Relaxed surfaces of Co5Pt2 (C2/m)

Miller indices refer to the conventional cell with roughly a = 8.2 Å, b = 3.7 Å, c = 5.8 Å, beta = 98.5°. A slab's termination, or an adsorbate's site, needn't be the most stable one. Unless it was free, the lattice is the bulk crystal's, which may come from another functional.

A (112) slab with O added as an adsorbate (Co50OPt20, net moment 105.9 μB), relaxed in r2SCAN with the first 42 atoms held:
71
Lattice="8.9751 0 0 2.1741 9.0761 0 0 0 22.7193" pbc="T T F"
Pt 2.992 2.576 5.817
Pt 7.48 2.576 5.817
Pt 2.935 7.72 5.84
Pt 7.423 7.72 5.84
Co 0.733 1.307 5.978
Co 5.221 1.307 5.978
Co 5.222 3.881 5.986
Co 9.71 3.881 5.986
Co 3.055 5.154 5.971
Co 7.542 5.154 5.971
Co 5.186 6.426 5.977
Co 9.674 6.426 5.977
Co 5.229 9.05 5.962
Co 9.716 9.05 5.962
Co 3.737 1.289 7.943
Co 8.225 1.289 7.943
Co 1.506 2.573 7.94
Co 5.994 2.573 7.94
Co 3.728 3.858 7.927
Co 8.215 3.858 7.927
Pt 1.473 5.138 8.019
Pt 5.961 5.138 8.019
Co 3.738 6.435 7.969
Co 8.225 6.435 7.969
Co 5.881 7.78 7.967
Co 10.369 7.78 7.967
Pt 3.67 9.059 8.035
Pt 8.157 9.059 8.035
Pt 4.473 2.559 10.039
Pt 8.961 2.559 10.039
Co 0 0 10.11
Co 4.488 0 10.11
Co 2.229 1.273 10.083
Co 6.717 1.273 10.083
Co 2.287 3.862 10.131
Co 6.775 3.862 10.131
Co 4.374 5.214 10.088
Co 8.862 5.214 10.088
Co 4.432 7.803 10.136
Co 8.92 7.803 10.136
Pt 2.189 6.517 10.18
Pt 6.676 6.517 10.18
Pt 2.977 0.013 12.176
Pt 7.476 0.015 12.17
Co 0.774 1.306 12.242
Co 5.273 1.284 12.22
Co 2.899 2.621 12.228
Co 7.405 2.645 12.228
Pt 5.151 3.928 12.215
Pt 9.678 3.935 12.244
Co 5.143 6.498 12.244
Co 2.924 5.23 12.303
Co 7.412 5.206 12.275
Co 9.623 6.5 12.263
Co 2.914 7.794 12.262
Co 7.409 7.8 12.265
Co 1.421 0.046 14.246
Co 5.967 2.637 14.231
Co 7.988 3.913 14.23
Co 5.924 5.226 14.221
Co 5.94 7.78 14.227
Co 10.403 7.776 14.227
Co 5.939 0.008 14.26
Pt 3.774 1.316 14.342
Co 1.493 2.51 14.326
Co 1.452 5.319 14.322
Pt 8.188 1.346 14.365
Co 3.756 3.933 14.363
Pt 8.141 6.5 14.383
Pt 3.705 6.567 14.375
O 2.168 3.93 15.347

A (112) slab with O added as an adsorbate (Co50OPt20, net moment 105.9 μB), relaxed in r2SCAN with the first 42 atoms held:
71
Lattice="8.9751 0 0 2.1741 9.0761 0 0 0 22.7193" pbc="T T F"
Pt 2.992 2.576 5.817
Pt 7.48 2.576 5.817
Pt 2.935 7.72 5.84
Pt 7.423 7.72 5.84
Co 0.733 1.307 5.978
Co 5.221 1.307 5.978
Co 5.222 3.881 5.986
Co 9.71 3.881 5.986
Co 3.055 5.154 5.971
Co 7.542 5.154 5.971
Co 5.186 6.426 5.977
Co 9.674 6.426 5.977
Co 5.229 9.05 5.962
Co 9.716 9.05 5.962
Co 3.737 1.289 7.943
Co 8.225 1.289 7.943
Co 1.506 2.573 7.94
Co 5.994 2.573 7.94
Co 3.728 3.858 7.927
Co 8.215 3.858 7.927
Pt 1.473 5.138 8.019
Pt 5.961 5.138 8.019
Co 3.738 6.435 7.969
Co 8.225 6.435 7.969
Co 5.881 7.78 7.967
Co 10.369 7.78 7.967
Pt 3.67 9.059 8.035
Pt 8.157 9.059 8.035
Pt 4.473 2.559 10.039
Pt 8.961 2.559 10.039
Co 0 0 10.11
Co 4.488 0 10.11
Co 2.229 1.273 10.083
Co 6.717 1.273 10.083
Co 2.287 3.862 10.131
Co 6.775 3.862 10.131
Co 4.374 5.214 10.088
Co 8.862 5.214 10.088
Co 4.432 7.803 10.136
Co 8.92 7.803 10.136
Pt 2.189 6.517 10.18
Pt 6.676 6.517 10.18
Pt 2.985 0.029 12.176
Pt 7.48 0.018 12.175
Co 5.269 1.309 12.24
Pt 5.209 3.949 12.183
Pt 9.689 3.945 12.195
Co 0.783 1.316 12.266
Co 2.923 2.653 12.26
Co 7.426 2.653 12.26
Co 2.933 5.22 12.305
Co 7.434 5.226 12.307
Co 5.156 6.511 12.271
Co 9.655 6.501 12.294
Co 2.925 7.793 12.272
Co 7.406 7.8 12.265
Co 5.912 0.045 14.248
Co 5.95 2.635 14.233
Co 3.706 3.927 14.233
Co 5.924 5.217 14.224
Co 5.899 7.799 14.24
Co 10.42 7.758 14.233
Co 1.438 0.035 14.253
Co 1.495 2.602 14.322
Co 8.055 3.917 14.299
Co 1.457 5.258 14.313
Pt 8.171 1.292 14.371
Pt 3.727 1.354 14.371
Pt 3.681 6.519 14.395
Pt 8.114 6.57 14.382
O 9.622 3.922 15.343
